Relaxed structures: Fd-3m MgIn2S4(100) on F-43m ZnS(100)

1 cell of MgIn2S4(100) on 4 of ZnS(100), with [01-1] along [01-1]; the film is strained by −0.2% and −0.2% in the plane and +0.4% along its normal. The learned potential PET-MAD placed the film on the substrate, for up to three pairs of terminations. DFT then relaxed up to 6 Å on each side of the interface, with the rest of the substrate held and the rest of the film rigid, and the same atoms of each slab alone.

The interface (14 In, 7 Mg, 56 S and 28 Zn atoms), relaxed in r2SCAN+rVV10:
105
Lattice="0 7.595 0 -7.595 0 0 0 0 51.84" pbc="T T F"
S -0.004 1.899 6.71
S -3.802 5.696 6.71
Zn -0.004 0.452 8.32
Zn -0.002 3.349 8.318
Zn -3.801 4.25 8.32
Zn -3.8 7.146 8.318
S -5.699 0.003 9.582
S -1.905 0.003 9.583
S -5.702 3.801 9.583
S -1.901 3.8 9.582
Zn -5.673 1.902 10.936
Zn -1.927 1.902 10.937
Zn -5.725 5.699 10.937
Zn -1.876 5.699 10.936
S -3.8 1.899 12.292
S -0.003 1.899 12.264
S -3.8 5.696 12.264
S -0.003 5.697 12.292
Zn -3.798 0 13.619
Zn 0 0 13.619
Zn -3.798 3.798 13.619
Zn 0 3.798 13.619
S -5.696 0 14.961
S -1.899 0 14.961
S -5.696 3.798 14.961
S -1.899 3.798 14.961
Zn -5.696 1.899 16.304
Zn -1.899 1.899 16.304
Zn -5.696 5.696 16.304
Zn -1.899 5.696 16.304
S -3.798 1.899 17.646
S 0 1.899 17.646
S -3.798 5.696 17.646
S 0 5.696 17.646
Zn -3.798 0 18.989
Zn 0 0 18.989
Zn -3.798 3.798 18.989
Zn 0 3.798 18.989
S -5.711 3.803 20.326
S -1.883 3.8 20.334
S -5.71 7.585 20.325
S -1.883 7.587 20.334
Zn -5.828 1.896 21.644
Zn -1.768 1.896 21.666
Zn -5.709 5.693 21.682
Zn -1.886 5.693 21.692
S -3.808 1.894 22.785
S -7.588 5.692 23.042
S -3.803 5.691 23.009
S -7.582 1.894 23.166
Zn -3.8 0.169 24.209
Zn -3.8 3.618 24.209
Zn -7.52 3.891 24.508
Zn -7.519 7.492 24.509
S -1.992 3.824 25.675
S -1.992 7.556 25.675
S -5.553 3.808 25.76
S -5.552 7.573 25.761
In -3.713 5.69 26.281
Mg -2.125 1.892 27.176
S 0.001 5.688 28.233
S -0.076 1.891 28.532
In -5.924 3.809 28.486
In -5.924 7.567 28.487
S -4.123 1.891 28.588
S -4.016 5.688 28.699
Mg -1.802 5.688 29.875
S -5.862 0.095 31.122
S -5.862 3.687 31.122
In -3.962 1.891 31.195
In -0.149 1.891 31.206
S -2.036 0.102 31.273
S -2.036 3.68 31.274
Mg -5.83 5.688 32.551
S -3.834 1.891 33.821
S -0.23 1.891 33.821
In -2.032 3.789 33.901
In -2.032 7.587 33.901
S -3.834 5.688 33.982
S -0.23 5.688 33.982
Mg -5.83 1.891 35.252
S -2.032 3.886 36.522
S -2.032 7.49 36.522
In -3.931 5.688 36.603
In -0.133 5.688 36.602
S -5.83 3.886 36.683
S -5.83 7.49 36.683
Mg -2.032 1.891 37.953
S -7.539 1.937 39.171
S -7.559 5.673 39.227
S -3.987 5.713 39.221
In -5.755 0.024 39.309
In -5.723 3.819 39.315
S -3.969 1.93 39.515
Mg -1.996 5.468 40.603
In -0.187 1.964 41.647
S -1.942 0.029 41.853
S -5.931 0.171 41.895
S -5.843 3.715 42.002
In -3.875 1.929 42.267
S -1.9 3.669 42.267
Mg -6.879 5.75 43.017
In -2 7.458 44.39
S -3.817 1.331 44.71
S -0.195 6.207 45.162

The strained slab of Fd-3m MgIn2S4(100) alone (14 In, 7 Mg and 28 S atoms), relaxed in r2SCAN+rVV10:
49
Lattice="0 7.595 0 -7.595 0 0 0 0 33.6" pbc="T T F"
S -2.537 7.516 6.873
S -5.287 3.926 7.334
In -3.813 5.731 7.621
Mg -2.106 0.893 8.986
In -5.867 3.846 9.777
S -0.01 5.806 9.797
S -0.065 1.87 10.037
S -4.106 1.801 10.14
S -3.965 5.777 10.175
In -5.897 7.532 10.378
Mg -1.823 5.721 11.44
S -5.865 3.747 12.537
In -3.96 1.961 12.733
In -0.16 1.987 12.727
S -2.02 0.152 12.821
S -2.051 3.729 12.825
S -5.871 0.171 12.862
Mg -5.829 5.686 14.098
S -3.833 1.889 15.367
S -0.229 1.889 15.368
In -2.031 3.787 15.448
In -2.031 7.585 15.448
S -3.833 5.686 15.528
S -0.229 5.686 15.528
Mg -5.829 1.888 16.799
S -2.031 3.884 18.069
In -3.93 5.686 18.149
In -0.132 5.686 18.149
S -2.031 7.488 18.069
S -5.829 3.884 18.229
S -5.829 7.488 18.229
Mg -2.031 1.888 19.5
S -7.538 1.935 20.718
S -7.558 5.67 20.774
S -3.986 5.711 20.767
In -5.753 0.022 20.856
In -5.722 3.817 20.862
S -3.968 1.927 21.061
Mg -1.994 5.466 22.149
In -0.186 1.962 23.194
S -1.94 0.027 23.4
S -5.93 0.169 23.442
S -5.842 3.713 23.549
In -3.874 1.927 23.813
S -1.899 3.667 23.814
Mg -6.878 5.748 24.564
In -1.999 7.456 25.937
S -3.816 1.328 26.256
S -0.194 6.204 26.708

The interface (14 In, 7 Mg, 56 S and 28 Zn atoms), relaxed in r2SCAN+rVV10:
105
Lattice="0 7.595 0 -7.595 0 0 0 0 51.84" pbc="T T F"
Zn -5.702 1.901 6.761
Zn -1.904 5.698 6.761
S -3.593 1.901 6.957
S -0.215 1.901 6.961
S -7.39 5.699 6.957
S -4.012 5.699 6.961
Zn -3.8 0.003 8.347
Zn -0.002 0.001 8.348
Zn -3.799 3.799 8.348
Zn -0.002 3.801 8.347
S -5.698 0.018 9.7
S -5.699 3.783 9.698
S -1.901 3.815 9.7
S -1.901 7.58 9.698
Zn -1.898 1.899 11.038
Zn -5.696 5.696 11.038
Zn -5.696 1.901 11.059
Zn -1.898 5.698 11.059
S -3.798 1.899 12.381
S 0 1.899 12.381
S -3.798 5.696 12.381
S 0 5.696 12.381
Zn -3.798 0 13.724
Zn 0 0 13.724
Zn -3.798 3.798 13.724
Zn 0 3.798 13.724
S -5.696 0 15.067
S -1.899 0 15.067
S -5.696 3.798 15.067
S -1.899 3.798 15.067
Zn -5.696 1.899 16.409
Zn -1.899 1.899 16.409
Zn -5.696 5.696 16.409
Zn -1.899 5.696 16.409
S -3.798 1.899 17.752
S 0 1.899 17.752
S -3.798 5.696 17.752
S 0 5.696 17.752
Zn -0.011 0.006 19.099
Zn -7.579 3.794 19.074
Zn -3.807 3.8 19.103
Zn -3.781 7.591 19.104
S -5.695 0.02 20.425
S -5.711 3.77 20.432
S -1.876 3.81 20.405
S -1.894 7.592 20.468
Zn -5.865 5.701 21.705
Zn -5.692 1.874 21.849
Zn -1.817 1.954 21.79
Zn -1.751 5.653 21.785
S -3.871 5.718 22.977
S -3.739 2.202 23.117
S -7.59 1.692 23.198
S -7.575 5.788 23.247
Zn -3.369 0.192 23.833
Zn -7.212 3.723 23.939
In -4.021 5.121 25.429
S -2.368 6.903 25.683
S -5.7 3.441 25.797
Mg -2.388 0.424 27.774
In -6.16 3.582 28.32
S -0.342 5.442 28.295
S -4.274 5.444 28.381
S -0.311 1.52 28.501
S -4.414 1.505 28.567
In -6.16 7.161 28.768
Mg -2.256 5.288 29.837
S -6.143 3.378 31.009
In -4.253 1.577 31.168
In -0.437 1.588 31.151
S -2.328 7.355 31.204
S -2.342 3.33 31.258
S -6.146 7.379 31.269
Mg -6.131 5.314 32.527
S -4.135 1.517 33.797
S -0.531 1.517 33.798
In -2.333 3.415 33.878
In -2.333 7.213 33.878
S -4.135 5.314 33.958
S -0.531 5.314 33.958
Mg -6.131 1.517 35.228
S -2.333 3.512 36.498
S -2.333 7.116 36.498
In -4.232 5.314 36.579
In -0.434 5.314 36.579
S -6.131 3.512 36.659
S -6.131 7.116 36.659
Mg -2.333 1.516 37.929
S -0.245 1.563 39.147
S -4.288 5.339 39.197
S -0.265 5.298 39.204
In -6.024 3.445 39.291
In -6.055 7.245 39.286
S -4.27 1.555 39.491
Mg -2.296 5.094 40.579
In -0.488 1.59 41.624
S -2.243 7.25 41.83
S -6.232 7.392 41.872
S -6.144 3.341 41.978
In -4.176 1.555 42.243
S -2.201 3.295 42.244
Mg -7.18 5.376 42.994
In -2.301 7.084 44.367
S -4.118 0.957 44.686
S -0.496 5.832 45.138
